Relaxed crystal structures

KAg2Br3 (P-4m2), relaxed in r2SCAN+rVV10:
{"group": "P-4m2", "cell": {"a": 4.064, "c": 10.695}, "sites": [["K", "1a", 0, 0, 0], ["Ag", "2g", 0, 0.5, 0.3366], ["Br", "1d", 0, 0, 0.5], ["Br", "2f", 0.5, 0.5, 0.1715]]}

KAgS (P63/mmc), relaxed in r2SCAN+rVV10:
{"group": "P6_3/mmc", "cell": {"a": 4.348, "c": 8.84}, "sites": [["K", "2a", 0, 0, 0], ["Ag", "2c", "1/3", "2/3", 0.25], ["S", "2d", "1/3", "2/3", 0.75]]}

KAg3Cu2S3 (P63/mcm), relaxed in r2SCAN+rVV10:
{"group": "P6_3/mcm", "cell": {"a": 6.954, "c": 8.387}, "sites": [["K", "2b", 0, 0, 0], ["Cu", "4c", "1/3", "2/3", 0.25], ["Ag", "6f", 0.5, 0, 0], ["S", "6g", 0.3322, 0, 0.25]]}

KAg3HgS3 (P-6c2), relaxed in r2SCAN+rVV10:
{"group": "P-6c2", "cell": {"a": 7.441, "c": 7.911}, "sites": [["K", "2a", 0, 0, 0], ["Hg", "2d", "1/3", "2/3", 0.25], ["Ag", "6j", 0.5353, 0.4647, 0], ["S", "6k", 0.3331, 0.0085, 0.25]]}

KAgCl2 (I41/amd), relaxed in r2SCAN+rVV10:
{"group": "I4_1/amd", "origin": 1, "cell": {"a": 6.015, "c": 11.242}, "sites": [["Ag", "4a", 0, 0, 0], ["K", "4b", 0, 0, 0.5], ["Cl", "8e", 0, 0, 0.2262]]}

KAg3ZnS3 (P-6c2), relaxed in r2SCAN+rVV10:
{"group": "P-6c2", "cell": {"a": 7.218, "c": 8.032}, "sites": [["K", "2a", 0, 0, 0], ["Zn", "2d", "1/3", "2/3", 0.25], ["Ag", "6j", 0.5309, 0.4691, 0], ["S", "6k", 0.3266, 0.9814, 0.25]]}

KLi2Ag3S3 (P63/mcm), relaxed in r2SCAN+rVV10:
{"group": "P6_3/mcm", "cell": {"a": 7.305, "c": 8.158}, "sites": [["K", "2b", 0, 0, 0], ["Li", "4c", "1/3", "2/3", 0.25], ["Ag", "6f", 0.5, 0, 0], ["S", "6g", 0.335, 0, 0.25]]}

KLiAg2S2 (P21/m), relaxed in r2SCAN+rVV10:
{"group": "P2_1/m", "cell": {"a": 4.204, "b": 7.232, "c": 8.747, "beta": 103.03}, "sites": [["K", "2e", 0.2018, 0.25, 0.4108], ["Li", "2e", 0.9124, 0.25, 0.9789], ["Ag", "4f", 0.3165, 0.0538, 0.7986], ["S", "2e", 0.8255, 0.25, 0.6908], ["S", "2e", 0.4764, 0.25, 0.1108]]}

KLi2Ag3S3 (P6322), relaxed in r2SCAN+rVV10:
{"group": "P6_322", "cell": {"a": 7.281, "c": 8.138}, "sites": [["K", "2b", 0, 0, 0.25], ["Li", "4f", "1/3", "2/3", 0.0331], ["Ag", "6h", 0.524, 0.048, 0.25], ["S", "6g", 0.3358, 0, 0]]}

KAg3BaS3 (P-6c2), relaxed in r2SCAN+rVV10:
{"group": "P-6c2", "cell": {"a": 7.608, "c": 8.336}, "sites": [["Ba", "2a", 0, 0, 0], ["K", "2c", "1/3", "2/3", 0], ["Ag", "6k", 0.6615, 0.112, 0.25], ["S", "6k", 0.2982, -0.0283, 0.25]]}
